Relaxed structures: MgSnP2O8

Biaxial strain was applied to MgSnP2O8 in the (010) plane. Positive strain is tensile. Indices refer to the conventional cell of the ordered crystal (C2/m). The atoms and the rest of the lattice relaxed, so that the only stress is the imposed one.

MgSnP2O8 (C2/m), -1% biaxial strain in the (010) plane, relaxed in r2SCAN (VASP):
{"group": "C2/m", "cell": {"a": 7.829, "b": 5.284, "c": 6.474, "beta": 91.24}, "sites": [["Mg", "2a", 0, 0, 0], ["O", "4i", 0.2455, 0, 0.0602], ["O", "4i", 0.247, 0.5, 0.5456], ["O", "8j", 0.0315, 0.2588, 0.7409], ["P", "4i", 0.1482, 0.5, 0.7479], ["Sn", "2c", 0, 0, 0.5]]}

MgSnP2O8 (C2/m), -1% biaxial strain in the (010) plane, relaxed in PBEsol (VASP):
{"group": "C2/m", "cell": {"a": 7.852, "b": 5.291, "c": 6.514, "beta": 91.19}, "sites": [["Mg", "2a", 0, 0, 0], ["O", "4i", 0.2453, 0, 0.0606], ["O", "4i", 0.2464, 0.5, 0.5432], ["O", "8j", 0.031, 0.2578, 0.741], ["P", "4i", 0.1487, 0.5, 0.7468], ["Sn", "2c", 0, 0, 0.5]]}

MgSnP2O8 (C2/m), -0.5% biaxial strain in the (010) plane, relaxed in r2SCAN (VASP):
{"group": "C2/m", "cell": {"a": 7.869, "b": 5.273, "c": 6.506, "beta": 91.24}, "sites": [["Mg", "2a", 0, 0, 0], ["O", "4i", 0.2442, 0, 0.0621], ["O", "4i", 0.2482, 0.5, 0.5462], ["O", "8j", 0.033, 0.2587, 0.7403], ["P", "4i", 0.1496, 0.5, 0.7472], ["Sn", "2c", 0, 0, 0.5]]}

MgSnP2O8 (C2/m), -0.5% biaxial strain in the (010) plane, relaxed in PBEsol (VASP):
{"group": "C2/m", "cell": {"a": 7.891, "b": 5.279, "c": 6.547, "beta": 91.19}, "sites": [["Mg", "2a", 0, 0, 0], ["O", "4i", 0.244, 0, 0.0625], ["O", "4i", 0.2476, 0.5, 0.5437], ["O", "8j", 0.0326, 0.2577, 0.7404], ["P", "4i", 0.1501, 0.5, 0.7462], ["Sn", "2c", 0, 0, 0.5]]}

MgSnP2O8 (C2/m), +0.5% biaxial strain in the (010) plane, relaxed in r2SCAN (VASP):
{"group": "C2/m", "cell": {"a": 7.948, "b": 5.249, "c": 6.572, "beta": 91.24}, "sites": [["Mg", "2a", 0, 0, 0], ["O", "4i", 0.2417, 0, 0.0657], ["O", "4i", 0.2493, 0, 0.4526], ["O", "8j", 0.0361, 0.2584, 0.7391], ["P", "4i", 0.1524, 0.5, 0.746], ["Sn", "2c", 0, 0, 0.5]]}

MgSnP2O8 (C2/m), +0.5% biaxial strain in the (010) plane, relaxed in PBEsol (VASP):
{"group": "C2/m", "cell": {"a": 7.971, "b": 5.256, "c": 6.613, "beta": 91.19}, "sites": [["Mg", "2a", 0, 0, 0], ["O", "4i", 0.2414, 0, 0.0662], ["O", "4i", 0.2499, 0, 0.4552], ["O", "8j", 0.0357, 0.2574, 0.7393], ["P", "4i", 0.1529, 0.5, 0.7448], ["Sn", "2c", 0, 0, 0.5]]}

MgSnP2O8 (C2/m), +1% biaxial strain in the (010) plane, relaxed in r2SCAN (VASP):
{"group": "C2/m", "cell": {"a": 7.988, "b": 5.238, "c": 6.604, "beta": 91.24}, "sites": [["Mg", "2a", 0, 0, 0], ["O", "4i", 0.2404, 0, 0.0674], ["O", "4i", 0.248, 0, 0.452], ["O", "8j", 0.0377, 0.2583, 0.7385], ["P", "4i", 0.1538, 0.5, 0.7453], ["Sn", "2c", 0, 0, 0.5]]}

MgSnP2O8 (C2/m), +1% biaxial strain in the (010) plane, relaxed in PBEsol (VASP):
{"group": "C2/m", "cell": {"a": 8.01, "b": 5.244, "c": 6.645, "beta": 91.19}, "sites": [["Mg", "2a", 0, 0, 0], ["O", "4i", 0.2401, 0, 0.0679], ["O", "4i", 0.2487, 0, 0.4546], ["O", "8j", 0.0372, 0.2572, 0.7387], ["P", "4i", 0.1543, 0.5, 0.7442], ["Sn", "2c", 0, 0, 0.5]]}

MgSnP2O8 (C2/m), +1% biaxial strain in the (010) plane, other dimensions held, relaxed in r2SCAN (VASP):
{"group": "C2/m", "cell": {"a": 7.988, "b": 5.26, "c": 6.604, "beta": 91.24}, "sites": [["Mg", "2a", 0, 0, 0], ["O", "4i", 0.2405, 0, 0.0678], ["O", "4i", 0.248, 0, 0.4524], ["O", "8j", 0.0378, 0.2587, 0.7382], ["P", "4i", 0.1536, 0.5, 0.7449], ["Sn", "2c", 0, 0, 0.5]]}

MgSnP2O8 (C2/m), +1% biaxial strain in the (010) plane, other dimensions held, relaxed in PBEsol (VASP):
{"group": "C2/m", "cell": {"a": 8.01, "b": 5.267, "c": 6.645, "beta": 91.19}, "sites": [["Mg", "2a", 0, 0, 0], ["O", "4i", 0.2401, 0, 0.0684], ["O", "4i", 0.2487, 0, 0.4549], ["O", "8j", 0.0374, 0.2576, 0.7383], ["P", "4i", 0.1541, 0.5, 0.7438], ["Sn", "2c", 0, 0, 0.5]]}
